Relaxed surfaces of Te6Sn2Ba3 (R-3c)

Miller indices refer to the conventional cell with roughly a = 13.6 Å, c = 17.7 Å. A slab's termination, or an adsorbate's site, needn't be the most stable one. Unless it was free, the lattice is the bulk crystal's, which may come from another functional.

A (01-12) slab (12 Ba, 8 Sn and 24 Te atoms), relaxed in r2SCAN:
44
Lattice="9.819 0 0 0 13.5802 0 0 0 29.9597" pbc="T T F"
Te 8.602 5.035 8.609
Ba 7.037 8.246 8.576
Te 3.994 2.102 8.682
Te 0.233 9.429 9.493
Te 5.287 10.974 9.595
Sn 5.084 0.108 10.189
Sn 0.226 6.763 10.217
Ba 1.028 2.648 10.77
Ba 5.905 4.019 10.956
Te 2.672 5.972 11.143
Te 7.498 0.879 11.352
Te 1.1 12.758 11.745
Te 6.052 7.597 11.809
Ba 2.923 9.585 12.088
Ba 7.86 10.975 12.261
Sn 3.572 13.55 12.532
Sn 8.573 6.785 12.569
Te 3.628 2.598 13.38
Te 8.667 4.162 13.357
Te 0.103 8.545 14.165
Te 4.905 11.84 14.214
Ba 6.664 1.383 14.99
Ba 1.872 5.407 14.97
Te 3.63 8.53 15.746
Te 8.433 11.825 15.795
Te 9.687 2.628 16.603
Te 4.907 4.193 16.58
Sn 9.781 0.005 17.391
Sn 4.963 6.821 17.428
Ba 0.675 9.395 17.699
Ba 5.613 10.785 17.872
Te 7.435 7.612 18.215
Te 2.484 12.774 18.151
Te 1.038 5.911 18.607
Te 5.863 0.818 18.817
Ba 2.63 2.771 19.004
Ba 7.507 4.142 19.19
Sn 8.309 0.027 19.742
Sn 3.451 6.682 19.771
Te 3.248 9.396 20.365
Te 8.302 10.941 20.467
Te 4.541 4.688 21.277
Te 9.753 1.755 21.351
Ba 1.498 12.124 21.383

A (0001) slab (12 Ba, 8 Sn and 24 Te atoms), relaxed in r2SCAN:
44
Lattice="13.5802 0 0 -6.7901 11.7608 0 0 0 25.6059" pbc="T T F"
Sn 0 7.841 7.811
Te 2.601 0.681 7.915
Te 11.69 1.912 7.915
Te 6.079 9.168 7.915
Sn 0 0 8.459
Ba 1.117 3.941 8.71
Te -1.845 5.955 8.709
Te 2.555 7.185 8.709
Ba -3.936 8.823 8.71
Te -0.71 10.381 8.709
Ba 2.819 10.758 8.71
Te 7.636 1.366 10.844
Te 4.155 4.465 10.844
Te 8.579 5.93 10.844
Sn 0 0 11.225
Ba 4.102 0.78 11.285
Ba 10.853 3.163 11.285
Ba 5.415 7.818 11.285
Sn 6.79 3.92 11.416
Te 0.836 2.514 11.943
Te -5.031 9.78 11.943
Te 4.195 11.228 11.943
Te -0.836 5.327 13.663
Te 2.595 8.373 13.663
Te -1.759 9.822 13.663
Sn 6.79 3.92 14.19
Ba 8.166 0.023 14.321
Ba 2.727 4.678 14.321
Ba 9.478 7.06 14.321
Sn 0 7.841 14.381
Te 5.001 1.91 14.762
Te 9.425 3.376 14.762
Te 5.944 6.474 14.762
Te 11.025 0.655 16.897
Te 1.845 1.885 16.897
Ba -1.117 3.9 16.896
Ba 3.971 8.844 16.896
Te 7.5 9.22 16.897
Ba -2.854 10.778 16.896
Sn 0 7.841 17.147
Te 1.89 5.928 17.69
Te -2.601 7.16 17.69
Te 0.711 10.433 17.69
Sn 0 0 17.795

A (11-20) slab (12 Ba, 8 Sn and 24 Te atoms), relaxed in r2SCAN:
44
Lattice="9.819 0 0 0.8558 14.1597 0 0 0 27.9156" pbc="T T F"
Te 1.406 9.228 8.037
Te 4.787 12.012 8.037
Ba 1.649 0.686 8.466
Ba 3.688 6.394 8.466
Te 4.373 2.932 8.902
Te 0.965 4.148 8.902
Ba 8.006 10.62 9.314
Te 6.896 7.214 9.537
Te 9.116 14.025 9.537
Sn 5.902 1.12 10.316
Sn 9.254 5.96 10.316
Sn 1.105 8.2 10.521
Sn 5.089 13.04 10.521
Te 3.359 7.093 11.738
Te 2.834 14.147 11.738
Ba 2.669 3.54 12.187
Te 9.685 9.786 12.364
Te 6.327 11.454 12.364
Te 5.897 1.871 12.977
Te 9.26 5.208 12.977
Ba 6.605 7.781 13.115
Ba 9.408 13.459 13.115
Ba 1.695 7.781 14.801
Ba 4.498 13.459 14.801
Te 0.987 1.871 14.938
Te 4.35 5.208 14.938
Te 4.776 9.786 15.551
Te 1.418 11.454 15.551
Ba 7.578 3.54 15.728
Te 8.269 7.093 16.177
Te 7.744 14.147 16.177
Sn 6.014 8.2 17.394
Sn 9.998 13.04 17.394
Sn 0.993 1.12 17.599
Sn 4.345 5.96 17.599
Te 1.987 7.214 18.379
Te 4.206 14.025 18.379
Ba 3.097 10.62 18.602
Te 9.282 2.932 19.014
Te 5.874 4.148 19.014
Ba 6.559 0.686 19.449
Ba 8.598 6.394 19.449
Te 6.315 9.228 19.878
Te 9.697 12.012 19.878

A (01-15) slab (18 Ba, 12 Sn and 36 Te atoms), relaxed in r2SCAN with the first 29 atoms held:
66
Lattice="13.5802 0 0 6.7901 20.4732 0 0 0 27.5953" pbc="T T F"
Ba 4.127 6.209 11.573
Sn 13.58 5.519 11.683
Te 16.218 14.212 11.755
Te 10.942 5.24 12.355
Sn 13.58 13.933 12.428
Ba 9.453 13.244 12.538
Te 12.661 11.362 12.615
Te 1.719 3.715 12.815
Ba 12.116 1.793 12.904
Te 8.509 20.344 12.993
Te 5.87 12.697 13.194
Ba 16.243 10.815 13.27
Sn 6.79 10.126 13.381
Te 17.732 18.819 13.453
Te 9.428 9.847 14.053
Sn 6.79 18.54 14.125
Ba 10.918 17.851 14.236
Te 7.71 15.969 14.313
Te 5.072 8.322 14.513
Ba 8.255 6.4 14.602
Te 5.072 4.477 14.691
Te 14.5 17.303 14.891
Ba 17.708 15.422 14.968
Sn 13.58 14.733 15.079
Te 9.428 2.952 15.151
Sn 6.79 2.673 15.823
Te 10.942 14.454 15.751
Ba 2.663 1.984 15.934
Te 5.87 0.102 16.01
Te 11.561 6.414 7.903
Te 2.628 4.917 8.317
Sn 13.566 4.901 8.964
Te 12.68 2.244 9.332
Ba 9.536 4.092 9.437
Te 5.848 3.361 9.636
Te 8.727 11.075 9.659
Ba 2.541 1.907 9.946
Te 4.055 9.42 10.163
Te 9.349 0.51 10.565
Sn 6.758 1.097 10.657
Sn 6.726 9.489 10.673
Ba 10.832 8.532 10.86
Te 7.635 6.815 10.973
Te 11.874 19.532 11.01
Te 11.781 15.731 11.304
Ba 14.858 17.534 11.4
Te 14.124 8.093 12.4
Ba 12.534 10.367 15.955
Te 15.32 13.029 16.328
Ba 16.297 20.131 16.559
Te 12.712 1.281 16.786
Sn 6.718 19.16 16.847
Te 11.09 7.519 16.965
Te 14.429 4.671 17.37
Ba 3.851 6.445 17.353
Te 15.298 9.087 17.403
Ba 8.328 15.732 17.593
Te 9.44 18.907 17.637
Ba 10.974 4.354 18.047
Te 18.694 17.229 18.014
Te 7.757 5.983 18.398
Sn 6.802 3.46 18.497
Sn 13.513 7.189 18.589
Te 4.095 3.228 19.151
Ba 5.321 0.181 19.354
Te 8.498 1.476 19.572
